Relaxed structures from a DFT study of an adlayer of Cp on Si-terminated C49-TiSi2(021) (axes a < c < b)

They can include metastable forms and reference structures, such as a clean host or a free molecule. Learned potentials proposed many of the starting structures, and made any amorphous part.

A slab (C15H15Si84Ti42), relaxed in rev-vdW-DF2 with the first 70 atoms held:
156
Lattice="14.5656 0 0 -6.4782 13.0456 0 0 0 27.5" pbc="T T F"
Si 7.088 1.365 6
Si 4.082 3.228 6
Si 1.076 5.092 6
Si -1.93 6.956 6
Si 9.629 8.819 6
Si 6.623 10.683 6
Si 3.616 12.547 6
Si 0.186 0.299 6.371
Si 11.745 2.163 6.371
Si 8.739 4.027 6.371
Si 5.732 5.89 6.371
Si 2.726 7.754 6.371
Si -0.28 9.618 6.371
Si -3.286 11.481 6.371
Ti 4.557 0.638 7.026
Ti 1.551 2.502 7.026
Ti -1.455 4.365 7.026
Ti 10.104 6.229 7.026
Ti 7.098 8.092 7.026
Ti 4.091 9.956 7.026
Ti 1.085 11.82 7.026
Ti 9.312 1.595 7.299
Ti 6.306 3.459 7.299
Ti 3.3 5.322 7.299
Ti 0.293 7.186 7.299
Ti -2.713 9.05 7.299
Ti 8.846 10.913 7.299
Ti 5.84 12.777 7.299
Si 2.124 0.07 7.954
Si -0.882 1.933 7.954
Si 10.677 3.797 7.954
Si 7.671 5.661 7.954
Si 4.665 7.524 7.954
Si 1.658 9.388 7.954
Si -1.348 11.252 7.954
Si 6.78 0.868 8.325
Si 3.774 2.732 8.325
Si 0.768 4.595 8.325
Si -2.238 6.459 8.325
Si 9.321 8.323 8.325
Si 6.315 10.186 8.325
Si 3.309 12.05 8.325
Si 10.971 0.914 9.162
Si 7.964 2.778 9.162
Si 4.958 4.641 9.162
Si 1.952 6.505 9.162
Si -1.054 8.369 9.162
Si -4.061 10.232 9.162
Si 7.499 12.096 9.162
Si 1.062 1.712 9.533
Si 12.621 3.576 9.533
Si 9.615 5.44 9.533
Si 6.608 7.303 9.533
Si 3.602 9.167 9.533
Si 0.596 11.031 9.533
Si -2.41 12.894 9.533
Ti 8.439 0.187 10.188
Ti 5.433 2.051 10.188
Ti 2.427 3.915 10.188
Ti -0.579 5.778 10.188
Ti -3.586 7.642 10.188
Ti 7.974 9.506 10.188
Ti 4.967 11.369 10.188
Ti 13.194 1.145 10.46
Ti 10.188 3.008 10.46
Ti 7.182 4.872 10.46
Ti 4.176 6.736 10.46
Ti 1.169 8.599 10.46
Ti -1.837 10.463 10.46
Ti -4.843 12.326 10.46
Si 2.989 1.477 11.134
Si 11.551 5.197 11.13
Si 8.543 7.072 11.14
Si 5.53 8.927 11.13
Si -0.475 12.656 11.134
Si -0.009 3.326 11.175
Si 2.513 10.792 11.174
Si 10.664 0.424 11.479
Si 7.615 2.246 11.504
Si 4.64 4.09 11.499
Si 1.645 6.011 11.478
Si -1.388 7.85 11.495
Si -4.377 9.72 11.482
Si 7.179 11.566 11.494
Si 0.274 0.44 12.316
Si 11.85 2.311 12.319
Si 8.811 4.16 12.305
Si 5.819 6.01 12.303
Si 2.809 7.901 12.333
Si -0.185 9.773 12.302
Si -3.203 11.614 12.307
Si 4.956 1.299 12.775
Si 10.516 6.873 12.826
Si 7.485 8.755 12.845
Si 4.475 10.606 12.826
Si 1.966 3.15 12.863
Si -1.035 4.997 12.864
Si 1.476 12.488 12.898
Ti 9.335 1.707 13.278
Ti 6.342 3.517 13.342
Ti 3.386 5.371 13.271
Ti 0.313 7.294 13.283
Ti -2.676 9.126 13.308
Ti 8.9 10.97 13.3
Ti 5.907 12.839 13.287
Ti 8.038 6.255 13.548
Ti 2.507 0.665 13.597
Ti 11.047 4.406 13.6
Ti 5.038 8.116 13.6
Ti -0.984 11.869 13.597
Ti -0.514 2.505 13.708
Ti 2.024 9.966 13.707
Si 0.972 4.925 14.261
Si -2.136 6.574 14.302
Si 9.451 8.525 14.257
Si 6.353 10.342 14.317
Si 3.491 12.367 14.252
Si 6.782 1.024 14.355
Si 3.891 2.819 14.356
Si 0.123 0.091 14.612
Si 11.598 2.006 14.61
Si 8.664 3.932 14.623
Si 5.681 5.774 14.619
Si 2.624 7.507 14.625
Si -0.405 9.505 14.597
Si -3.358 11.364 14.624
H 1.334 2.333 16.044
H 3.855 9.788 16.049
C 0.575 3.093 16.207
C 0.863 4.55 16.19
C 9.217 8.153 16.225
C 3.097 10.55 16.206
C 3.385 12.008 16.184
H 8.625 7.235 16.347
H 1.845 4.867 16.572
H -3.26 7.337 16.59
H 7.61 9.718 16.581
H 4.366 12.33 16.562
C -0.695 2.908 16.722
C -3.951 8.17 16.699
C 8.654 9.435 16.691
C 1.823 10.369 16.715
C -0.327 5.166 16.802
C 2.192 12.628 16.785
H 8.545 0.654 16.927
H 13.404 1.943 16.913
H 1.358 9.405 16.909
H -0.449 6.238 16.951
C -1.245 4.192 17.083
C 1.272 11.655 17.065
C -3.698 9.391 17.28
C -4.907 10.171 17.274
H 12.32 4.35 17.483
H 0.268 11.819 17.455
H -2.74 9.717 17.683
H -5.008 11.18 17.673

A slab (C20H20Si84Ti42), relaxed in rev-vdW-DF2 with the first 70 atoms held:
166
Lattice="14.5656 0 0 -6.4782 13.0456 0 0 0 27.5" pbc="T T F"
Si 7.088 1.365 6
Si 4.082 3.228 6
Si 1.076 5.092 6
Si -1.93 6.956 6
Si 9.629 8.819 6
Si 6.623 10.683 6
Si 3.616 12.547 6
Si 0.186 0.299 6.371
Si 11.745 2.163 6.371
Si 8.739 4.027 6.371
Si 5.732 5.89 6.371
Si 2.726 7.754 6.371
Si -0.28 9.618 6.371
Si -3.286 11.481 6.371
Ti 4.557 0.638 7.026
Ti 1.551 2.502 7.026
Ti -1.455 4.365 7.026
Ti 10.104 6.229 7.026
Ti 7.098 8.092 7.026
Ti 4.091 9.956 7.026
Ti 1.085 11.82 7.026
Ti 9.312 1.595 7.299
Ti 6.306 3.459 7.299
Ti 3.3 5.322 7.299
Ti 0.293 7.186 7.299
Ti -2.713 9.05 7.299
Ti 8.846 10.913 7.299
Ti 5.84 12.777 7.299
Si 2.124 0.07 7.954
Si -0.882 1.933 7.954
Si 10.677 3.797 7.954
Si 7.671 5.661 7.954
Si 4.665 7.524 7.954
Si 1.658 9.388 7.954
Si -1.348 11.252 7.954
Si 6.78 0.868 8.325
Si 3.774 2.732 8.325
Si 0.768 4.595 8.325
Si -2.238 6.459 8.325
Si 9.321 8.323 8.325
Si 6.315 10.186 8.325
Si 3.309 12.05 8.325
Si 10.971 0.914 9.162
Si 7.964 2.778 9.162
Si 4.958 4.641 9.162
Si 1.952 6.505 9.162
Si -1.054 8.369 9.162
Si -4.061 10.232 9.162
Si 7.499 12.096 9.162
Si 1.062 1.712 9.533
Si 12.621 3.576 9.533
Si 9.615 5.44 9.533
Si 6.608 7.303 9.533
Si 3.602 9.167 9.533
Si 0.596 11.031 9.533
Si -2.41 12.894 9.533
Ti 8.439 0.187 10.188
Ti 5.433 2.051 10.188
Ti 2.427 3.915 10.188
Ti -0.579 5.778 10.188
Ti -3.586 7.642 10.188
Ti 7.974 9.506 10.188
Ti 4.967 11.369 10.188
Ti 13.194 1.145 10.46
Ti 10.188 3.008 10.46
Ti 7.182 4.872 10.46
Ti 4.176 6.736 10.46
Ti 1.169 8.599 10.46
Ti -1.837 10.463 10.46
Ti -4.843 12.326 10.46
Si -0.015 3.342 11.137
Si 8.542 7.062 11.137
Si 5.532 8.93 11.136
Si -0.471 12.655 11.137
Si 2.99 1.471 11.171
Si 11.551 5.188 11.168
Si 2.514 10.791 11.169
Si 10.662 0.429 11.471
Si 7.637 2.246 11.48
Si 4.638 4.128 11.462
Si 1.619 5.973 11.482
Si -1.35 7.872 11.468
Si -4.386 9.756 11.473
Si 7.219 11.597 11.475
Si 0.307 0.463 12.304
Si 11.83 2.333 12.313
Si 8.833 4.168 12.308
Si 5.807 6.012 12.298
Si 2.809 7.903 12.308
Si -0.166 9.765 12.31
Si -3.196 11.648 12.316
Si 4.958 1.279 12.837
Si 7.496 8.735 12.835
Si 1.947 3.145 12.874
Si -1.056 5.024 12.884
Si 10.521 6.829 12.852
Si 4.444 10.603 12.852
Si 1.497 12.48 12.899
Ti 3.327 5.398 13.248
Ti -2.685 9.134 13.239
Ti 5.919 12.847 13.248
Ti 9.338 1.705 13.275
Ti 6.35 3.51 13.25
Ti 0.377 7.255 13.279
Ti 8.899 11.001 13.379
Ti -0.525 2.545 13.589
Ti 8.004 6.235 13.56
Ti 5.03 8.086 13.555
Ti -0.96 11.839 13.583
Ti 2.5 0.646 13.711
Ti 11.028 4.378 13.705
Ti 2.024 9.966 13.703
Si 3.952 3.034 14.242
Si 9.482 8.543 14.231
Si 6.441 10.426 14.229
Si 6.853 1.027 14.34
Si 0.856 4.737 14.335
Si -2.018 6.793 14.261
Si 3.52 12.406 14.264
Si 0.046 0.215 14.597
Si 11.644 1.953 14.604
Si 8.571 3.87 14.603
Si 5.607 5.709 14.601
Si 2.661 7.54 14.605
Si -0.422 9.434 14.601
Si -3.3 11.266 14.609
C 8.36 10.121 15.852
H 4.381 0.483 16.017
H 10.023 6.025 15.991
H 3.936 9.797 15.999
C 8.945 8.754 16.117
C 6.875 10.04 16.115
C 3.614 1.229 16.203
C 3.874 2.691 16.183
C 11.029 5.668 16.187
C -2.33 6.535 16.191
C 3.17 10.543 16.186
H 8.901 10.991 16.221
C 3.416 12.008 16.191
H 4.856 3.034 16.54
H -2.444 7.562 16.569
H 4.385 12.358 16.578
C 2.351 1.021 16.728
C 11.379 4.431 16.696
C 7.814 7.965 16.671
C 6.668 8.677 16.671
H 9.878 8.745 16.704
C 1.901 10.312 16.685
H 6.453 10.874 16.701
C 2.681 3.286 16.807
C -1.286 5.704 16.816
C 2.204 12.579 16.805
H 1.901 0.048 16.918
H 10.693 3.603 16.864
H 1.461 9.331 16.852
H 8.524 0.599 16.962
H 2.541 4.355 16.957
H -0.261 6.034 16.976
H 7.907 6.928 17.001
H 5.696 8.302 17
C 1.785 2.294 17.1
C -1.797 4.464 17.082
C 1.313 11.575 17.063
H 0.788 2.432 17.514
H -1.247 3.616 17.485
H 0.304 11.699 17.453

A slab (C20H20Si84Ti42), relaxed in rev-vdW-DF2 with the first 70 atoms held:
166
Lattice="14.5656 0 0 -6.4782 13.0456 0 0 0 27.5" pbc="T T F"
Si 7.088 1.365 6
Si 4.082 3.228 6
Si 1.076 5.092 6
Si -1.93 6.956 6
Si 9.629 8.819 6
Si 6.623 10.683 6
Si 3.616 12.547 6
Si 0.186 0.299 6.371
Si 11.745 2.163 6.371
Si 8.739 4.027 6.371
Si 5.732 5.89 6.371
Si 2.726 7.754 6.371
Si -0.28 9.618 6.371
Si -3.286 11.481 6.371
Ti 4.557 0.638 7.026
Ti 1.551 2.502 7.026
Ti -1.455 4.365 7.026
Ti 10.104 6.229 7.026
Ti 7.098 8.092 7.026
Ti 4.091 9.956 7.026
Ti 1.085 11.82 7.026
Ti 9.312 1.595 7.299
Ti 6.306 3.459 7.299
Ti 3.3 5.322 7.299
Ti 0.293 7.186 7.299
Ti -2.713 9.05 7.299
Ti 8.846 10.913 7.299
Ti 5.84 12.777 7.299
Si 2.124 0.07 7.954
Si -0.882 1.933 7.954
Si 10.677 3.797 7.954
Si 7.671 5.661 7.954
Si 4.665 7.524 7.954
Si 1.658 9.388 7.954
Si -1.348 11.252 7.954
Si 6.78 0.868 8.325
Si 3.774 2.732 8.325
Si 0.768 4.595 8.325
Si -2.238 6.459 8.325
Si 9.321 8.323 8.325
Si 6.315 10.186 8.325
Si 3.309 12.05 8.325
Si 10.971 0.914 9.162
Si 7.964 2.778 9.162
Si 4.958 4.641 9.162
Si 1.952 6.505 9.162
Si -1.054 8.369 9.162
Si -4.061 10.232 9.162
Si 7.499 12.096 9.162
Si 1.062 1.712 9.533
Si 12.621 3.576 9.533
Si 9.615 5.44 9.533
Si 6.608 7.303 9.533
Si 3.602 9.167 9.533
Si 0.596 11.031 9.533
Si -2.41 12.894 9.533
Ti 8.439 0.187 10.188
Ti 5.433 2.051 10.188
Ti 2.427 3.915 10.188
Ti -0.579 5.778 10.188
Ti -3.586 7.642 10.188
Ti 7.974 9.506 10.188
Ti 4.967 11.369 10.188
Ti 13.194 1.145 10.46
Ti 10.188 3.008 10.46
Ti 7.182 4.872 10.46
Ti 4.176 6.736 10.46
Ti 1.169 8.599 10.46
Ti -1.837 10.463 10.46
Ti -4.843 12.326 10.46
Si -0.013 3.338 11.134
Si 5.536 8.93 11.136
Si -0.477 12.655 11.139
Si 2.99 1.471 11.171
Si 11.541 5.199 11.166
Si 8.534 7.059 11.18
Si 2.523 10.791 11.173
Si 10.659 0.416 11.466
Si 7.64 2.26 11.482
Si 4.655 4.144 11.469
Si 1.621 5.983 11.481
Si -1.341 7.869 11.466
Si -4.378 9.751 11.468
Si 7.175 11.574 11.476
Si 0.293 0.463 12.293
Si 11.835 2.303 12.313
Si 8.836 4.191 12.315
Si 5.835 6.04 12.308
Si 2.813 7.91 12.309
Si -0.157 9.774 12.303
Si -3.202 11.646 12.324
Si 4.961 1.288 12.839
Si 4.488 10.611 12.828
Si 1.953 3.148 12.869
Si -1.04 5.019 12.852
Si 10.495 6.882 12.938
Si 7.504 8.757 12.886
Si 1.486 12.477 12.897
Ti 3.325 5.412 13.245
Ti -2.642 9.135 13.227
Ti 9.344 1.688 13.257
Ti 6.37 3.528 13.278
Ti 0.372 7.256 13.289
Ti 8.863 11.041 13.268
Ti 5.911 12.835 13.251
Ti -0.517 2.543 13.6
Ti 11.065 4.354 13.642
Ti 5.037 8.126 13.588
Ti -0.986 11.841 13.596
Ti 2.503 0.646 13.703
Ti 8.016 6.248 13.712
Ti 2.031 9.971 13.703
Si 3.956 3.042 14.243
Si 6.849 1.024 14.346
Si 0.859 4.732 14.332
Si -2.024 6.761 14.253
Si 9.512 8.713 14.27
Si 6.377 10.349 14.325
Si 3.504 12.373 14.251
Si 0.073 0.186 14.587
Si 11.637 1.928 14.607
Si 8.636 3.824 14.602
Si 5.565 5.727 14.595
Si 2.663 7.554 14.606
Si -0.408 9.461 14.591
Si -3.405 11.23 14.615
H 4.372 0.469 16.017
H 3.903 9.805 16.019
H 10.927 4.567 16.073
H 9.605 6.094 16.107
C 3.605 1.217 16.196
C 3.866 2.679 16.179
C -2.266 6.412 16.196
C 9.263 8.35 16.192
C 3.137 10.554 16.2
C 3.404 12.015 16.186
C 11.905 4.991 16.344
C 8.906 6.907 16.253
H 4.846 3.017 16.547
H -3.011 7.17 16.473
H 10.232 8.648 16.626
H 4.383 12.35 16.558
C 2.34 1.009 16.716
C 1.869 10.349 16.713
C 2.67 3.274 16.796
C 7.638 6.792 16.785
C 8.097 9.032 16.786
C 2.206 12.612 16.799
H 1.888 0.036 16.901
H 8.545 0.636 16.948
H 2.529 4.344 16.938
C -0.982 6.509 16.911
H 1.417 9.376 16.897
H 8.027 10.111 16.913
C -1.663 4.327 17.01
H 7.13 5.854 16.998
H -0.406 7.427 17.011
C 1.772 2.282 17.084
C 7.144 8.107 17.111
C 1.302 11.624 17.079
H 12.923 3.257 17.215
C -0.634 5.267 17.372
H 0.77 2.421 17.489
H 6.159 8.32 17.523
H 0.299 11.768 17.479
H 0.274 5.021 17.921

A slab (C20H20Si84Ti42), relaxed in rev-vdW-DF2 with the first 70 atoms held:
166
Lattice="14.5656 0 0 -6.4782 13.0456 0 0 0 27.5" pbc="T T F"
Si 7.088 1.365 6
Si 4.082 3.228 6
Si 1.076 5.092 6
Si -1.93 6.956 6
Si 9.629 8.819 6
Si 6.623 10.683 6
Si 3.616 12.547 6
Si 0.186 0.299 6.371
Si 11.745 2.163 6.371
Si 8.739 4.027 6.371
Si 5.732 5.89 6.371
Si 2.726 7.754 6.371
Si -0.28 9.618 6.371
Si -3.286 11.481 6.371
Ti 4.557 0.638 7.026
Ti 1.551 2.502 7.026
Ti -1.455 4.365 7.026
Ti 10.104 6.229 7.026
Ti 7.098 8.092 7.026
Ti 4.091 9.956 7.026
Ti 1.085 11.82 7.026
Ti 9.312 1.595 7.299
Ti 6.306 3.459 7.299
Ti 3.3 5.322 7.299
Ti 0.293 7.186 7.299
Ti -2.713 9.05 7.299
Ti 8.846 10.913 7.299
Ti 5.84 12.777 7.299
Si 2.124 0.07 7.954
Si -0.882 1.933 7.954
Si 10.677 3.797 7.954
Si 7.671 5.661 7.954
Si 4.665 7.524 7.954
Si 1.658 9.388 7.954
Si -1.348 11.252 7.954
Si 6.78 0.868 8.325
Si 3.774 2.732 8.325
Si 0.768 4.595 8.325
Si -2.238 6.459 8.325
Si 9.321 8.323 8.325
Si 6.315 10.186 8.325
Si 3.309 12.05 8.325
Si 10.971 0.914 9.162
Si 7.964 2.778 9.162
Si 4.958 4.641 9.162
Si 1.952 6.505 9.162
Si -1.054 8.369 9.162
Si -4.061 10.232 9.162
Si 7.499 12.096 9.162
Si 1.062 1.712 9.533
Si 12.621 3.576 9.533
Si 9.615 5.44 9.533
Si 6.608 7.303 9.533
Si 3.602 9.167 9.533
Si 0.596 11.031 9.533
Si -2.41 12.894 9.533
Ti 8.439 0.187 10.188
Ti 5.433 2.051 10.188
Ti 2.427 3.915 10.188
Ti -0.579 5.778 10.188
Ti -3.586 7.642 10.188
Ti 7.974 9.506 10.188
Ti 4.967 11.369 10.188
Ti 13.194 1.145 10.46
Ti 10.188 3.008 10.46
Ti 7.182 4.872 10.46
Ti 4.176 6.736 10.46
Ti 1.169 8.599 10.46
Ti -1.837 10.463 10.46
Ti -4.843 12.326 10.46
Si -0.008 3.337 11.126
Si 11.551 5.199 11.127
Si 8.542 7.063 11.137
Si 5.533 8.927 11.139
Si -0.473 12.654 11.137
Si 2.99 1.469 11.173
Si 2.513 10.788 11.174
Si 10.652 0.417 11.472
Si 7.63 2.235 11.489
Si 4.645 4.128 11.47
Si 1.619 5.976 11.486
Si -1.358 7.867 11.473
Si -4.383 9.748 11.483
Si 7.215 11.599 11.48
Si 0.301 0.463 12.304
Si 11.828 2.302 12.308
Si 8.819 4.154 12.297
Si 5.811 6.014 12.305
Si 2.805 7.901 12.314
Si -0.174 9.762 12.308
Si -3.199 11.639 12.327
Si 4.957 1.279 12.838
Si -1.044 5.026 12.807
Si 7.49 8.732 12.827
Si 4.436 10.595 12.833
Si 1.949 3.148 12.879
Si 10.52 6.827 12.872
Si 1.487 12.475 12.902
Ti 9.337 1.694 13.282
Ti 6.371 3.509 13.277
Ti 3.33 5.4 13.255
Ti 0.356 7.254 13.285
Ti -2.679 9.111 13.274
Ti 5.902 12.856 13.258
Ti 8.888 11 13.386
Ti 11.045 4.368 13.537
Ti -0.536 2.571 13.585
Ti 8.023 6.229 13.559
Ti 5.036 8.092 13.568
Ti -0.972 11.841 13.585
Ti 2.492 0.644 13.713
Ti 2.015 9.96 13.712
Si 3.959 3.031 14.246
Si 9.451 8.502 14.227
Si 6.844 1.019 14.343
Si 0.84 4.741 14.321
Si -2.046 6.697 14.269
Si 6.457 10.46 14.258
Si 3.503 12.38 14.263
Si 0.021 0.249 14.592
Si 11.633 2.021 14.625
Si 8.675 3.903 14.616
Si 5.631 5.71 14.609
Si 2.663 7.535 14.611
Si -0.432 9.455 14.604
Si -3.321 11.26 14.624
C 8.118 10.247 15.802
H 4.33 0.471 16.049
H 3.875 9.778 16.02
H -2.084 5.011 16.135
C 8.799 8.927 16.054
H 8.621 11.153 16.142
C 3.577 1.235 16.217
C 3.868 2.691 16.186
C -2.092 6.114 16.173
C 6.659 10.079 16.164
C 3.117 10.535 16.193
C 3.385 11.996 16.193
H 4.854 3.015 16.549
H 0.107 6.47 16.647
H 10.27 6.49 16.567
H 9.749 9.016 16.605
H 4.354 12.34 16.582
C 2.304 1.06 16.731
C 7.752 8.073 16.672
C 6.563 8.71 16.723
C 1.842 10.325 16.688
H 6.185 10.889 16.736
C 2.681 3.317 16.792
C -0.928 6.746 16.84
C -3.267 6.766 16.794
C 2.179 12.588 16.797
H 1.833 0.098 16.927
H 2.562 4.39 16.93
H 1.387 9.351 16.86
H 8.517 0.611 16.953
H 7.924 7.044 16.992
C 1.759 2.348 17.081
H 5.635 8.283 17.109
C 1.271 11.598 17.057
H 0.263 11.739 17.444
H 0.757 2.517 17.475
C -2.829 7.727 17.663
C -1.383 7.716 17.689
H -3.455 8.389 18.262
H -0.765 8.374 18.301

A slab (C20H20Si84Ti42), relaxed in rev-vdW-DF2 with the first 70 atoms held:
166
Lattice="14.5656 0 0 -6.4782 13.0456 0 0 0 27.5" pbc="T T F"
Si 7.088 1.365 6
Si 4.082 3.228 6
Si 1.076 5.092 6
Si -1.93 6.956 6
Si 9.629 8.819 6
Si 6.623 10.683 6
Si 3.616 12.547 6
Si 0.186 0.299 6.371
Si 11.745 2.163 6.371
Si 8.739 4.027 6.371
Si 5.732 5.89 6.371
Si 2.726 7.754 6.371
Si -0.28 9.618 6.371
Si -3.286 11.481 6.371
Ti 4.557 0.638 7.026
Ti 1.551 2.502 7.026
Ti -1.455 4.365 7.026
Ti 10.104 6.229 7.026
Ti 7.098 8.092 7.026
Ti 4.091 9.956 7.026
Ti 1.085 11.82 7.026
Ti 9.312 1.595 7.299
Ti 6.306 3.459 7.299
Ti 3.3 5.322 7.299
Ti 0.293 7.186 7.299
Ti -2.713 9.05 7.299
Ti 8.846 10.913 7.299
Ti 5.84 12.777 7.299
Si 2.124 0.07 7.954
Si -0.882 1.933 7.954
Si 10.677 3.797 7.954
Si 7.671 5.661 7.954
Si 4.665 7.524 7.954
Si 1.658 9.388 7.954
Si -1.348 11.252 7.954
Si 6.78 0.868 8.325
Si 3.774 2.732 8.325
Si 0.768 4.595 8.325
Si -2.238 6.459 8.325
Si 9.321 8.323 8.325
Si 6.315 10.186 8.325
Si 3.309 12.05 8.325
Si 10.971 0.914 9.162
Si 7.964 2.778 9.162
Si 4.958 4.641 9.162
Si 1.952 6.505 9.162
Si -1.054 8.369 9.162
Si -4.061 10.232 9.162
Si 7.499 12.096 9.162
Si 1.062 1.712 9.533
Si 12.621 3.576 9.533
Si 9.615 5.44 9.533
Si 6.608 7.303 9.533
Si 3.602 9.167 9.533
Si 0.596 11.031 9.533
Si -2.41 12.894 9.533
Ti 8.439 0.187 10.188
Ti 5.433 2.051 10.188
Ti 2.427 3.915 10.188
Ti -0.579 5.778 10.188
Ti -3.586 7.642 10.188
Ti 7.974 9.506 10.188
Ti 4.967 11.369 10.188
Ti 13.194 1.145 10.46
Ti 10.188 3.008 10.46
Ti 7.182 4.872 10.46
Ti 4.176 6.736 10.46
Ti 1.169 8.599 10.46
Ti -1.837 10.463 10.46
Ti -4.843 12.326 10.46
Si -0.012 3.337 11.136
Si 5.537 8.929 11.135
Si -0.476 12.655 11.139
Si 2.99 1.47 11.171
Si 11.541 5.194 11.177
Si 8.538 7.061 11.168
Si 2.524 10.792 11.172
Si 10.661 0.424 11.472
Si 7.644 2.258 11.482
Si 4.648 4.138 11.463
Si 1.621 5.98 11.478
Si -1.34 7.869 11.465
Si -4.378 9.749 11.469
Si 7.179 11.574 11.479
Si 0.295 0.457 12.296
Si 11.835 2.326 12.309
Si 8.835 4.192 12.315
Si 5.815 6.029 12.312
Si 2.819 7.911 12.307
Si -0.156 9.772 12.306
Si -3.2 11.645 12.319
Si 4.958 1.285 12.841
Si 4.491 10.612 12.826
Si 1.954 3.144 12.87
Si -1.048 5.016 12.868
Si 10.502 6.878 12.935
Si 7.502 8.765 12.87
Si 1.489 12.48 12.893
Ti 3.32 5.409 13.241
Ti -2.643 9.135 13.227
Ti 9.348 1.702 13.274
Ti 6.358 3.518 13.259
Ti 0.388 7.261 13.276
Ti 8.867 11.024 13.282
Ti 5.913 12.839 13.257
Ti -0.512 2.536 13.597
Ti 7.987 6.26 13.645
Ti 5.044 8.126 13.593
Ti -0.978 11.836 13.595
Ti 2.503 0.64 13.708
Ti 11.04 4.375 13.709
Ti 2.035 9.977 13.697
Si 3.956 3.047 14.246
Si 3.503 12.372 14.249
Si 6.852 1.023 14.343
Si 0.862 4.734 14.329
Si -1.989 6.768 14.255
Si 9.519 8.677 14.267
Si 6.375 10.348 14.328
Si 0.074 0.18 14.591
Si 11.658 1.954 14.598
Si 8.589 3.849 14.602
Si 5.551 5.696 14.605
Si 2.667 7.559 14.604
Si -0.399 9.442 14.597
Si -3.379 11.23 14.608
H 4.407 0.48 15.991
H 10.159 5.797 16.049
H 3.907 9.804 16.021
H 8.212 6.27 16.076
C 3.628 1.213 16.183
C 3.866 2.679 16.18
C 11.183 5.5 16.226
C -2.215 6.422 16.184
C 9.272 8.312 16.208
C 3.14 10.553 16.201
C 3.406 12.014 16.186
C 8.158 7.339 16.326
H 4.842 3.03 16.549
H 10.268 7.975 16.521
H -2.354 7.435 16.596
H 4.386 12.35 16.555
C 2.371 0.979 16.713
C 1.872 10.348 16.714
C 2.665 3.248 16.814
C 11.59 4.301 16.775
C -1.126 5.649 16.809
C 2.209 12.611 16.8
H 8.545 0.635 16.946
C 7.101 7.957 16.946
H 1.418 9.376 16.896
C 8.773 9.518 16.893
H -4.543 13.044 16.891
H 10.941 3.451 16.975
H 2.51 4.314 16.975
H -0.118 6.032 16.956
H 9.347 10.436 17.004
C 1.789 2.239 17.102
C -1.585 4.403 17.137
H 6.12 7.517 17.123
C 1.305 11.623 17.079
C 7.486 9.297 17.304
H 0.793 2.352 17.526
H 0.302 11.767 17.478
H -0.999 3.6 17.579
H 6.843 10.016 17.812
